Relaxed structures: Pnma SrY2O4(100) on P42/mnm TiO2(110)

2 cells of SrY2O4(100) on 4 of TiO2(110), with [010] along [1-10]; the film is strained by −0.5% and −4.7% in the plane and +2.1% along its normal. The learned potential PET-MAD placed the film on the substrate, for up to three pairs of terminations. DFT then relaxed up to 6 Å on each side of the interface, with the rest of the substrate held and the rest of the film rigid, and the same atoms of each slab alone.

The interface (160 O, 16 Sr, 48 Ti and 32 Y atoms), relaxed in r2SCAN+rVV10:
256
Lattice="0 6.4877 0 -11.8296 0 0 0 0 53.76" pbc="T T F"
O -11.819 6.484 6.636
O -8.862 6.484 6.636
O -5.905 6.484 6.636
O -2.947 6.484 6.636
Ti -10.333 0.003 7.698
Ti -7.375 0.003 7.698
Ti -4.418 0.003 7.698
Ti -1.461 0.003 7.698
O -10.346 2.026 7.764
O -7.389 2.026 7.764
O -4.431 2.026 7.764
O -1.474 2.026 7.764
O -10.345 4.46 7.77
O -7.387 4.46 7.77
O -4.43 4.46 7.77
O -1.473 4.46 7.77
Ti -11.826 3.245 8.092
Ti -8.869 3.245 8.092
Ti -5.911 3.245 8.092
Ti -2.954 3.245 8.092
O -8.872 0.003 9.175
O -5.915 0.003 9.175
O -2.957 0.003 9.175
O 0 0.003 9.175
O -8.872 3.242 9.889
O -5.915 3.242 9.889
O -2.957 3.242 9.889
O 0 3.242 9.889
Ti -11.818 6.487 11.027
Ti -8.861 6.487 11.027
Ti -5.903 6.487 11.027
Ti -2.946 6.487 11.027
O -10.351 1.298 11.136
O -7.394 1.298 11.136
O -4.436 1.298 11.136
O -1.479 1.298 11.136
O -10.352 5.187 11.136
O -7.394 5.187 11.136
O -4.437 5.187 11.136
O -1.48 5.187 11.136
Ti -10.351 3.243 11.247
Ti -7.394 3.243 11.247
Ti -4.437 3.243 11.247
Ti -1.479 3.243 11.247
O -8.872 3.244 12.423
O -5.915 3.244 12.423
O -2.957 3.244 12.423
O 0 3.244 12.423
O -8.872 0 13.127
O -5.915 0 13.127
O -2.957 0 13.127
O 0 0 13.127
Ti -10.351 0 14.397
Ti -7.394 0 14.397
Ti -4.436 0 14.397
Ti -1.479 0 14.397
O -10.351 1.974 14.397
O -7.394 1.974 14.397
O -4.436 1.974 14.397
O -1.479 1.974 14.397
Ti -8.872 3.244 14.397
Ti -5.915 3.244 14.397
Ti -2.957 3.244 14.397
Ti 0 3.244 14.397
O -10.351 4.514 14.397
O -7.394 4.514 14.397
O -4.436 4.514 14.397
O -1.479 4.514 14.397
O -8.872 0 15.667
O -5.915 0 15.667
O -2.957 0 15.667
O 0 0 15.667
O -8.872 3.244 16.371
O -5.915 3.244 16.371
O -2.957 3.244 16.371
O 0 3.244 16.371
Ti -8.872 0 17.641
Ti -5.915 0 17.641
Ti -2.957 0 17.641
Ti 0 0 17.641
O -10.351 1.27 17.641
O -7.394 1.27 17.641
O -4.436 1.27 17.641
O -1.479 1.27 17.641
Ti -10.351 3.244 17.641
Ti -7.394 3.244 17.641
Ti -4.436 3.244 17.641
Ti -1.479 3.244 17.641
O -10.351 5.218 17.641
O -7.394 5.218 17.641
O -4.436 5.218 17.641
O -1.479 5.218 17.641
O -8.872 3.244 18.911
O -5.915 3.244 18.911
O -2.957 3.244 18.911
O 0 3.244 18.911
O -8.872 0 19.615
O -5.915 0 19.615
O -2.957 0 19.615
O 0 0 19.615
Ti -10.392 6.485 20.759
Ti -7.364 6.473 20.751
Ti -1.563 0.008 20.936
O -10.342 1.953 20.912
O -7.396 1.952 20.89
O -4.439 1.962 20.875
O -1.463 1.962 20.893
Ti -5.91 3.231 20.925
Ti -2.944 3.251 20.9
O -10.341 4.535 20.914
O -7.396 4.536 20.893
O -4.441 4.525 20.878
O -1.463 4.527 20.894
Ti -4.347 6.484 20.895
Ti -11.822 3.247 20.996
Ti -8.866 3.235 21.022
O -2.962 0.001 22.138
O -11.822 0.002 22.185
O -8.857 0.003 22.168
O -5.905 0.004 22.155
O -5.92 3.238 22.833
O -2.945 3.239 22.802
O -11.815 3.241 22.89
O -8.844 3.237 22.903
Ti -8.856 6.487 23.938
Ti -5.883 6.486 23.929
Ti -11.818 0.001 23.98
Ti -4.384 3.239 24.078
O -10.32 1.22 24.309
O -7.356 1.211 24.339
Ti -7.382 3.24 24.329
Ti -1.437 3.242 24.299
O -10.32 5.265 24.305
O -7.354 5.267 24.301
O -4.46 1.217 24.446
O -1.427 1.221 24.388
Ti -10.336 3.243 24.384
O -4.465 5.268 24.44
O -1.424 5.264 24.383
Ti -2.875 6.481 24.814
O -2.998 3.25 25.261
O -11.817 3.243 25.422
O -5.863 3.242 25.381
O -8.82 3.245 25.474
O -2.935 6.478 26.591
Sr -4.856 1.684 27.093
Sr -4.851 4.78 27.094
O -3 3.227 27.682
O -6.442 6.472 28.035
O -6.4 3.23 28.238
Y -7.938 1.613 28.744
Y -1.998 1.649 28.747
O -11.7 1.607 28.797
O -11.699 4.847 28.798
Y -7.938 4.843 28.763
Y -1.997 4.803 28.75
O -4.124 1.526 29.547
O -9.09 3.225 29.476
O -4.125 4.929 29.548
O -9.084 6.475 29.473
Y -11.175 3.227 30.142
Y -11.202 6.471 30.143
Y -5.276 3.227 30.285
O -1.688 3.227 30.3
O -1.7 6.471 30.293
Y -5.357 6.472 30.366
O -6.903 1.617 30.698
O -6.901 4.838 30.707
O -10.458 1.605 31.678
O -10.455 4.85 31.676
Sr -8.444 3.228 32.026
Sr -8.476 6.474 32.033
Sr -2.442 1.601 32.099
Sr -2.442 4.858 32.099
O -4.547 3.224 32.405
O -4.553 6.468 32.426
O -0.974 3.23 33.331
O -0.974 6.473 33.331
Y -11.236 1.602 33.787
O -7.526 1.613 33.802
Y -5.279 1.601 33.839
Y -11.236 4.846 33.787
Y -5.279 4.844 33.839
O -7.526 4.857 33.802
O -9.955 3.225 34.446
O -9.955 6.469 34.446
O -3.28 1.612 34.767
O -3.28 4.856 34.767
Y -7.953 3.232 35.369
O -5.707 3.221 35.405
Y -1.994 3.235 35.421
Y -7.953 6.476 35.369
O -5.707 6.465 35.405
Y -1.994 6.479 35.421
O -0.428 1.607 35.878
O -0.428 4.851 35.878
O -8.688 1.613 36.776
O -8.688 4.857 36.776
Sr -10.762 3.242 37.13
Sr -10.762 6.486 37.13
Sr -4.845 1.621 37.195
Sr -4.845 4.864 37.195
O -2.774 3.234 37.549
O -2.774 6.478 37.549
O -6.341 3.229 38.449
O -6.341 6.473 38.449
O -11.621 1.598 38.92
Y -7.907 1.612 38.904
O -11.621 4.842 38.92
Y -7.907 4.856 38.904
Y -2.038 1.61 38.956
Y -2.038 4.853 38.956
O -9.192 3.234 39.56
O -9.192 6.477 39.56
O -4.038 1.598 39.882
O -4.038 4.842 39.882
Y -11.192 3.225 40.486
Y -5.32 3.22 40.54
O -1.609 3.233 40.523
Y -11.192 6.468 40.486
Y -5.32 6.464 40.54
O -1.609 6.477 40.523
O -6.887 1.605 40.994
O -6.887 4.849 40.994
O -10.474 1.604 41.898
O -10.474 4.848 41.898
Sr -2.552 1.607 42.297
Sr -8.331 3.228 42.278
Sr -2.552 4.851 42.297
Sr -8.331 6.472 42.278
O -4.537 3.227 42.642
O -4.537 6.471 42.642
O -0.969 3.227 43.605
O -0.969 6.471 43.605
Y -11.202 1.605 43.979
O -7.589 1.604 44.037
Y -11.202 4.849 43.979
O -7.589 4.848 44.037
Y -5.289 1.603 44.188
Y -5.289 4.847 44.188
O -10.023 3.227 44.732
O -10.023 6.471 44.732
O -3.151 1.604 44.839
O -3.151 4.848 44.839
O -5.751 3.226 45.541
Y -1.988 3.225 45.536
O -5.751 6.469 45.541
Y -1.988 6.469 45.536
Y -7.894 3.226 45.668
Y -7.894 6.469 45.668
O -0.495 1.604 46.258
O -0.495 4.848 46.258
O -8.883 1.603 46.927
O -8.883 4.847 46.927
Sr -10.627 3.227 47.164
Sr -10.627 6.471 47.164

The strained slab of Pnma SrY2O4(100) alone (64 O, 16 Sr and 32 Y atoms), relaxed in r2SCAN+rVV10:
112
Lattice="0 6.4877 0 -11.8296 0 0 0 0 33.6" pbc="T T F"
Sr -4.33 1.588 6.823
Sr -4.33 4.832 6.823
O -2.566 3.21 7.016
O -2.566 6.454 7.016
O -6.038 3.209 7.689
O -6.038 6.453 7.689
Y -1.598 1.588 8.297
Y -1.598 4.832 8.297
O -11.286 1.588 8.408
Y -7.524 1.588 8.43
O -11.286 4.832 8.408
Y -7.524 4.832 8.43
O -8.691 3.21 9.104
O -8.691 6.454 9.104
O -3.752 1.587 9.202
O -3.752 4.831 9.202
Y -10.822 3.21 9.768
Y -10.822 6.454 9.768
O -1.298 3.21 9.922
O -1.298 6.454 9.922
Y -4.912 3.209 9.993
Y -4.912 6.453 9.993
O -6.503 1.587 10.35
O -6.503 4.831 10.35
O -10.063 1.588 11.313
O -10.063 4.832 11.313
Sr -2.03 1.59 11.698
Sr -8.091 3.211 11.677
Sr -2.03 4.833 11.698
Sr -8.091 6.455 11.677
O -4.161 3.206 12.055
O -4.161 6.45 12.055
O -0.582 3.212 12.968
O -0.582 6.456 12.968
Y -10.844 1.584 13.424
O -7.135 1.595 13.439
Y -10.844 4.828 13.424
O -7.135 4.839 13.439
Y -4.887 1.583 13.477
Y -4.887 4.827 13.477
O -9.564 3.207 14.083
O -9.564 6.451 14.083
O -2.888 1.595 14.404
O -2.888 4.838 14.404
Y -7.561 3.214 15.006
O -5.315 3.203 15.043
O -5.315 6.447 15.043
Y -7.561 6.458 15.006
Y -1.603 3.217 15.059
Y -1.603 6.461 15.059
O -0.037 1.59 15.515
O -0.037 4.833 15.515
O -8.297 1.595 16.413
O -8.297 4.839 16.413
Sr -4.453 1.603 16.832
Sr -10.37 3.225 16.768
Sr -4.453 4.847 16.832
Sr -10.37 6.468 16.768
O -2.382 3.216 17.187
O -2.382 6.46 17.187
O -5.95 3.211 18.086
O -5.95 6.455 18.086
Y -7.515 1.594 18.542
Y -7.515 4.838 18.542
O -11.229 1.581 18.557
Y -1.647 1.592 18.593
O -11.229 4.824 18.557
Y -1.647 4.835 18.593
O -8.801 3.216 19.197
O -8.801 6.46 19.197
O -3.646 1.581 19.519
O -3.646 4.824 19.519
Y -10.801 3.207 20.123
Y -10.801 6.451 20.123
Y -4.928 3.202 20.177
O -1.217 3.216 20.16
Y -4.928 6.446 20.177
O -1.217 6.459 20.16
O -6.496 1.587 20.631
O -6.496 4.831 20.631
O -10.083 1.586 21.535
O -10.083 4.83 21.535
Sr -2.161 1.59 21.935
Sr -7.939 3.211 21.915
Sr -2.161 4.833 21.935
Sr -7.939 6.454 21.915
O -4.146 3.209 22.279
O -4.146 6.453 22.279
O -0.577 3.209 23.242
O -0.577 6.453 23.242
Y -10.81 1.587 23.616
Y -10.81 4.831 23.616
O -7.198 1.586 23.674
O -7.198 4.83 23.674
Y -4.897 1.585 23.825
Y -4.897 4.829 23.825
O -9.631 3.209 24.369
O -9.631 6.453 24.369
O -2.76 1.586 24.476
O -2.76 4.83 24.476
O -5.36 3.208 25.179
Y -1.597 3.207 25.173
O -5.36 6.452 25.179
Y -1.597 6.451 25.173
Y -7.502 3.208 25.306
Y -7.502 6.452 25.306
O -0.103 1.586 25.896
O -0.103 4.83 25.896
O -8.491 1.586 26.564
O -8.491 4.83 26.564
Sr -10.236 3.209 26.801
Sr -10.236 6.453 26.801
